Relaxed structures: Cmcm YSi(111) on Cmcm YGe(111)

1 cell of YSi(111) on 1 of YGe(111), with [1-10] along [1-10]; the film is strained by +1.8% and +1.0% in the plane and −0.2% along its normal. The learned potential PET-MAD placed the film on the substrate, for up to three pairs of terminations. DFT then relaxed up to 6 Å on each side of the interface, with the rest of the substrate held and the rest of the film rigid, and the same atoms of each slab alone.

The interface (10 Ge, 10 Si and 20 Y atoms), relaxed in r2SCAN+rVV10:
40
Lattice="5.7545 0 0 1.5889 5.595 0 0 0 40.32" pbc="T T F"
Ge 4.675 0.444 7.236
Y 6.052 3.143 7.485
Ge 3.187 2.414 8.049
Y 3.339 5.412 8.051
Ge 4.79 3.333 10.089
Y 4.555 0.382 10.218
Y 1.802 2.559 10.825
Ge 3.139 5.21 10.976
Ge 3.223 0.515 12.857
Y 4.551 3.161 13.007
Y 1.805 5.33 13.631
Ge 1.544 2.381 13.782
Ge 3.219 3.277 15.653
Y 2.971 0.327 15.798
Y 5.968 2.491 16.427
Ge 1.548 5.137 16.577
Ge 1.636 0.441 18.439
Y 2.963 3.089 18.605
Y 5.965 5.255 19.219
Ge 5.729 2.306 19.382
Si 1.546 3.213 21.21
Y 1.384 0.22 21.379
Y 4.33 2.372 21.975
Si 5.781 4.982 22.151
Si 5.662 0.312 23.94
Y 1.343 2.92 24.124
Y 4.303 5.077 24.717
Si 4.156 2.094 24.897
Si 5.633 3.025 26.692
Y 5.479 0.04 26.871
Y 2.692 2.199 27.468
Si 4.126 4.809 27.646
Si 4.008 0.108 29.433
Y 5.449 2.723 29.615
Y 2.647 4.878 30.191
Si 2.533 1.888 30.368
Si 3.934 2.818 32.27
Y 5.454 5.39 32.33
Y 1.126 2.028 32.873
Si 2.554 4.693 33.117

The slab of Cmcm YGe(111) alone (10 Ge and 10 Y atoms), relaxed in r2SCAN+rVV10:
20
Lattice="5.7545 0 0 1.5889 5.595 0 0 0 25.6" pbc="T T F"
Ge 4.675 0.444 6.715
Y 6.052 3.143 6.964
Ge 3.187 2.414 7.527
Y 3.339 5.412 7.53
Ge 4.79 3.333 9.567
Y 4.555 0.382 9.697
Y 1.802 2.559 10.304
Ge 3.139 5.21 10.454
Ge 3.223 0.515 12.335
Y 4.551 3.161 12.486
Y 1.805 5.33 13.11
Ge 1.544 2.381 13.261
Ge 3.213 3.289 15.141
Y 2.952 0.347 15.309
Y 5.956 2.522 15.918
Ge 1.542 5.168 16.021
Ge 1.583 0.487 18.115
Y 3.018 3.097 18.05
Y 6.062 5.367 18.628
Ge 5.869 2.442 18.895

The strained slab of Cmcm YSi(111) alone (10 Si and 10 Y atoms), relaxed in r2SCAN+rVV10:
20
Lattice="5.7545 0 0 1.5889 5.595 0 0 0 25.6" pbc="T T F"
Si 1.43 3.052 6.842
Y 1.295 0.093 7.082
Y 4.297 2.325 7.63
Si 5.82 4.915 7.675
Si 5.652 0.25 9.597
Y 1.362 2.855 9.758
Y 4.316 5.014 10.335
Si 4.163 2.041 10.525
Si 5.628 2.951 12.323
Y 7.064 5.561 12.502
Y 2.687 2.125 13.099
Si 4.122 4.735 13.277
Si 4.004 0.034 15.064
Y 5.445 2.649 15.246
Y 2.643 4.804 15.822
Si 2.529 1.814 15.999
Si 3.93 2.744 17.901
Y 5.45 5.316 17.961
Y 1.122 1.954 18.504
Si 2.549 4.619 18.748
